Relaxed surfaces of SrSF (Cmce)

Miller indices refer to the conventional cell with roughly a = 13.4 Å, b = 6.1 Å, c = 6.1 Å. A slab's termination, or an adsorbate's site, needn't be the most stable one. Unless it was free, the lattice is the bulk crystal's, which may come from another functional.

A (311) slab (16 F, 16 S and 16 Sr atoms), relaxed in r2SCAN:
48
Lattice="8.5496 0 0 2.1295 9.1966 0 0 0 26.1701" pbc="T T F"
S 6.41 8.587 7.059
F 2.145 3.321 7.867
F 6.41 3.444 8.019
Sr 2.232 0.875 8.497
Sr 6.297 0.935 8.495
S 3.166 7.285 8.531
S 9.591 7.286 8.505
Sr 8.624 4.352 8.643
Sr 4.214 4.41 8.654
S 6.39 7.782 9.022
F 8.568 1.843 9.194
F 4.232 2.031 9.373
F 2.106 0.596 10.949
F 6.426 0.646 10.891
S 2.146 5.102 10.854
Sr 8.571 7.362 11.345
S 5.373 4.545 11.426
S 7.478 4.523 11.413
Sr 4.231 7.37 11.373
Sr 4.269 1.503 11.791
Sr 8.538 1.561 11.761
F 6.438 8.236 12.332
F 2.09 8.332 12.317
S 2.142 3.632 12.366
S 6.397 2.329 13.804
F 4.231 6.921 13.838
F 8.579 6.826 13.853
Sr 8.55 4.4 14.41
Sr 4.27 4.458 14.38
S 3.166 1.416 14.744
S 1.061 1.438 14.757
Sr 2.097 7.796 14.825
Sr 6.437 7.787 14.797
F 6.433 5.366 15.221
S 6.393 0.859 15.316
F 2.113 5.316 15.279
F 4.307 3.93 16.797
F 8.52 4.118 16.976
S 4.279 7.376 17.148
Sr 4.325 1.551 17.516
Sr 8.464 1.609 17.527
S 7.503 7.873 17.639
Sr 2.242 5.026 17.675
Sr 6.307 5.086 17.673
S 9.627 7.872 17.665
F 2.129 2.517 18.151
F 6.394 2.64 18.303
S 4.258 6.57 19.111

A (111) slab (24 F, 24 S and 24 Sr atoms), relaxed in r2SCAN with the first 28 atoms held:
72
Lattice="7.2533 0 0 -2.2082 16.338 0 0 0 27.6" pbc="T T F"
S 2.212 4.927 11.766
S 2.833 6.942 11.767
S 4.734 13.096 11.766
S -1.897 15.111 11.767
S 0.95 1.945 12.77
F 4.869 2.94 12.813
F 6.168 7.079 12.754
S 3.473 10.114 12.77
F 0.139 11.109 12.813
F 1.437 15.248 12.754
Sr 5.468 0.551 13.194
Sr -0.524 4.636 13.194
Sr 0.737 8.72 13.194
Sr 1.999 12.805 13.194
Sr 3.046 3.533 14.406
Sr 4.308 7.618 14.406
Sr 5.569 11.702 14.406
Sr -0.423 15.787 14.406
F 3.608 1.09 14.846
F 4.906 5.229 14.787
S 1.572 6.224 14.83
F -1.123 9.259 14.846
F 0.176 13.398 14.787
S 4.095 14.393 14.83
S 6.942 1.227 15.833
S 0.311 3.242 15.834
S 2.212 9.396 15.833
S 2.833 11.411 15.834
S -1.608 12.062 7.658
S -0.575 15.435 7.651
S 3.455 5.644 8.575
S -1.301 13.816 8.74
F 6.239 2.629 8.856
F 0.093 6.691 8.926
F 1.528 10.634 8.914
F 2.747 14.831 9.057
Sr 6.619 0.241 9.203
Sr 0.745 4.41 9.169
Sr 1.927 8.183 9.202
Sr 3.128 12.454 9.182
Sr 4.345 3.302 10.295
Sr 5.468 7.126 10.343
Sr -0.369 11.257 10.338
Sr 0.846 15.412 10.377
S 1.596 1.774 10.72
S 4.127 9.913 10.739
F 4.827 0.839 10.756
F 6.161 4.817 10.833
F 0.124 8.879 10.757
F 1.335 12.965 10.833
F 3.614 3.352 16.767
F 4.948 7.33 16.844
F -1.021 11.542 16.767
F 0.19 15.628 16.843
S 0.926 6.395 16.88
S 3.44 14.594 16.861
Sr -0.532 9.095 17.223
Sr 4.308 1.043 17.257
Sr 5.43 4.867 17.305
Sr 0.683 13.25 17.262
Sr 1.778 3.759 18.431
Sr 3.157 7.928 18.397
Sr 4.44 12.053 18.418
Sr -1.613 16.324 18.398
F 4.82 9.676 18.543
F 2.43 1.478 18.674
F 3.537 5.54 18.744
F -1.214 13.873 18.686
S 1.615 10.691 18.86
S 6.321 2.525 19.025
S 0.889 9.072 19.949
S 1.922 12.445 19.942

A (101) slab (16 F, 16 S and 16 Sr atoms), relaxed in r2SCAN:
48
Lattice="6.0492 0 0 0 14.5034 0 0 0 25.2751" pbc="T T F"
S 2.037 2.739 7.542
S 4.012 9.99 7.542
Sr 5.953 0.7 7.988
Sr 0.096 7.951 7.988
F 4.733 6.174 8.624
F 1.316 13.426 8.624
F 1.472 6.21 8.736
F 4.577 13.462 8.736
S 3.566 2.354 8.976
S 2.483 9.605 8.976
Sr 0.097 4.353 9.377
Sr 5.952 11.605 9.377
Sr 3.132 6.707 10.385
Sr 2.918 13.959 10.385
S 0.678 1.638 10.641
S 5.371 8.89 10.641
F 4.626 4.845 11.279
F 1.598 4.91 11.306
F 1.423 12.097 11.279
F 4.452 12.162 11.306
S 5.217 0.949 11.937
S 0.832 8.2 11.937
Sr 3.015 3.052 12.066
Sr 3.034 10.304 12.066
Sr 0.01 5.458 13.209
Sr 6.039 12.71 13.209
S 2.192 0.31 13.338
S 3.857 7.561 13.338
F 1.427 3.6 13.969
F 4.448 3.665 13.996
F 1.601 10.917 13.996
F 4.622 10.852 13.969
S 2.346 6.872 14.634
S 3.703 14.123 14.634
Sr 5.942 1.803 14.891
Sr 0.107 9.055 14.891
Sr 2.927 4.157 15.898
Sr 3.122 11.409 15.898
S 5.508 6.157 16.299
S 0.542 13.408 16.299
F 1.553 2.3 16.539
F 4.497 9.552 16.539
F 4.34 2.336 16.651
F 1.709 9.588 16.651
Sr 2.928 0.559 17.287
Sr 3.121 7.81 17.287
S 0.987 5.772 17.733
S 5.062 13.023 17.733

A (110) slab (8 F, 8 S and 8 Sr atoms), relaxed in r2SCAN:
24
Lattice="6.0417 0 0 0 7.2533 0 0 0 25.2852" pbc="T T F"
S 3.938 7.029 7.57
Sr 0.001 1.845 7.984
F 1.36 3.635 8.701
F 4.613 3.567 8.656
S 2.397 0.205 8.977
Sr 5.967 5.441 9.382
Sr 2.994 3.07 10.385
S 5.296 0.893 10.639
F 1.46 4.929 11.328
F 4.487 4.873 11.262
S 0.757 1.57 11.95
Sr 2.982 6.726 12.071
Sr 6.003 4.311 13.214
S 3.778 2.214 13.336
F 4.481 6.108 13.957
F 1.466 6.164 14.024
S 2.275 2.891 14.646
Sr 6.015 0.713 14.9
Sr 2.946 5.596 15.903
S 5.418 3.579 16.309
F 4.381 0.148 16.584
F 1.592 0.217 16.63
Sr 3.022 1.938 17.301
S 0.917 4.008 17.715

A (111) slab (12 F, 12 S and 12 Sr atoms), relaxed in r2SCAN with the first 12 atoms held:
36
Lattice="7.2533 0 0 2.5225 8.169 0 0 0 28.6026" pbc="T T F"
S 6.942 1.227 12.769
S 7.564 3.242 12.77
F 3.645 3.378 13.756
S 8.204 6.414 13.772
F 4.869 7.409 13.816
Sr 4.207 0.935 14.197
Sr 5.468 5.02 14.197
Sr 1.785 3.917 15.408
Sr 3.046 8.002 15.408
F 2.384 1.528 15.789
S 6.303 2.523 15.833
F 3.608 5.558 15.849
S 1.626 3.52 8.627
S 0.934 1.77 9.604
F 6.206 7.021 9.899
F 4.914 2.921 10.042
Sr 5.364 0.625 10.215
Sr 6.646 4.566 10.188
Sr 2.96 3.47 11.316
Sr 4.359 7.631 11.385
S 8.829 6.206 11.734
F 3.588 1.078 11.843
F 4.826 5.244 11.775
S 7.595 7.753 16.882
S 6.859 5.778 17.098
S 5.702 2.908 17.829
F 2.292 3.74 17.813
F 3.847 7.829 17.858
Sr 3.053 1.461 18.277
Sr 4.046 5.375 18.276
Sr 6.664 0.356 19.363
Sr 7.803 4.203 19.54
F 2.086 6.112 19.604
F 1.144 1.923 19.693
S 4.898 3.625 20.615
S 4.505 1.558 20.895

A (312) slab (20 F, 20 S and 20 Sr atoms), relaxed in r2SCAN:
60
Lattice="9.4399 0 0 1.6967 11.0868 0 0 0 26.8772" pbc="T T F"
F 5.79 1.449 7.836
Sr 3.455 1.976 8.142
S 4.644 10.286 8.454
S 6.691 7.537 8.569
S 0.673 3.091 8.718
Sr 7.076 3.239 8.902
Sr 7.732 10.355 8.941
F 4.732 3.822 8.953
F 10.073 9.613 8.96
S 8.081 6.103 9.128
Sr 0.467 0.204 9.88
F 7.545 1.105 10.049
Sr 10.585 7.494 10.055
F 3.353 6.67 10.282
S 0.895 4.102 10.569
Sr 4.887 8.435 10.851
S 3.024 1.67 11.06
F 6.507 3.659 11.207
Sr 4.074 4.568 11.168
F 2.529 9.278 11.174
S 7.965 8.477 11.395
S 4.466 0.209 11.478
Sr 7.843 5.484 12.223
F 9.352 0.76 12.325
F 5.507 6.256 12.264
Sr 7.016 1.574 12.445
S 8.471 9.556 13.108
S 10.436 6.866 13.166
Sr 1.283 2.558 13.336
F 4.466 8.858 13.366
F 8.377 3.413 13.511
Sr 2.12 9.712 13.541
S 2.407 5.404 13.712
S 4.372 2.714 13.769
Sr 5.827 10.696 14.432
F 1.794 0.424 14.552
F 7.336 6.014 14.613
Sr 5 6.786 14.654
S 6.681 0.974 15.399
S 4.878 3.793 15.482
F 0.874 2.993 15.703
Sr 8.769 7.702 15.709
F 6.335 8.611 15.67
S 9.819 10.601 15.817
Sr 7.956 3.835 16.026
S 2.508 8.169 16.308
F 9.49 5.6 16.595
F 3.601 0.079 16.828
Sr 2.258 4.776 16.822
Sr 1.24 0.98 16.997
S 4.762 6.167 17.749
Sr 5.111 1.915 17.937
F 2.77 2.657 17.917
F 8.111 8.449 17.924
Sr 5.767 9.032 17.975
S 2.73 9.18 18.16
S 6.151 4.733 18.308
S 8.199 1.984 18.423
Sr 9.388 10.295 18.736
F 7.053 10.821 19.041

A (201) slab (24 F, 24 S and 24 Sr atoms), relaxed in r2SCAN:
72
Lattice="9.4399 0 0 -3.8764 11.4606 0 0 0 27.6635" pbc="T T F"
S 6.643 4.634 7.483
S 5.81 2.741 7.562
S 4.455 11.184 7.978
Sr 3.238 4.302 8.211
Sr 1.54 10.038 8.238
F 0.936 4.915 8.261
F -0.116 8.206 8.311
F -0.814 10.816 8.315
F 1.866 2.358 8.417
Sr -0.524 2.753 8.474
Sr -2.521 9.057 8.454
S 4.529 7.037 8.588
S 5.272 2.392 9.562
S 3.167 8.076 9.853
Sr 0.413 6.518 10.003
Sr 2.432 0.813 10.153
F -0.965 4.363 10.428
F -1.936 7.347 10.399
F -2.79 10.171 10.55
F 0.048 1.601 10.622
Sr 6.147 5.296 10.582
Sr 4.282 10.986 10.803
S 1.223 10.931 11.027
S 3.085 5.008 11.082
S 0.768 9.102 12.001
S 2.769 3.184 12.091
Sr -0.404 3.081 12.51
Sr -2.316 8.744 12.501
F 6.569 3.85 12.613
F 5.666 6.725 12.63
F 7.616 1.032 12.803
Sr 3.27 7.493 12.847
F 4.738 9.556 12.759
Sr 5.269 1.744 13.03
S 0.697 5.894 13.117
S 2.64 0.117 13.274
S -0.71 6.896 14.336
S 1.233 1.118 14.494
Sr 6.101 5.268 14.585
F 3.753 5.98 14.812
Sr 4.223 10.979 14.769
F 2.755 8.916 14.856
F 5.703 0.287 14.985
F 4.8 3.162 15.002
Sr 2.333 3.931 15.105
Sr 0.368 9.729 15.115
S -0.838 3.828 15.522
S -2.714 9.37 15.609
S 8.285 2.004 16.531
S 6.27 7.543 16.586
Sr 3.211 7.486 16.812
Sr 5.222 1.717 17.034
F 1.88 5.41 16.992
F 0.843 8.3 17.062
F 2.893 2.647 17.186
F -0.01 11.126 17.216
Sr -0.504 6.199 17.461
Sr 1.515 0.494 17.614
S 4.326 10.396 17.76
S 6.096 4.628 18.048
S 2.963 11.436 19.023
Sr 2.451 4.259 19.141
F 0.059 4.655 19.197
Sr 0.576 9.413 19.16
F -1.134 7.657 19.298
F -1.833 10.267 19.305
F 0.991 2.099 19.354
Sr 8.128 2.711 19.403
Sr 5.952 8.434 19.377
S 3.034 7.291 19.637
S 5.56 4.283 20.05
S 4.727 2.39 20.129
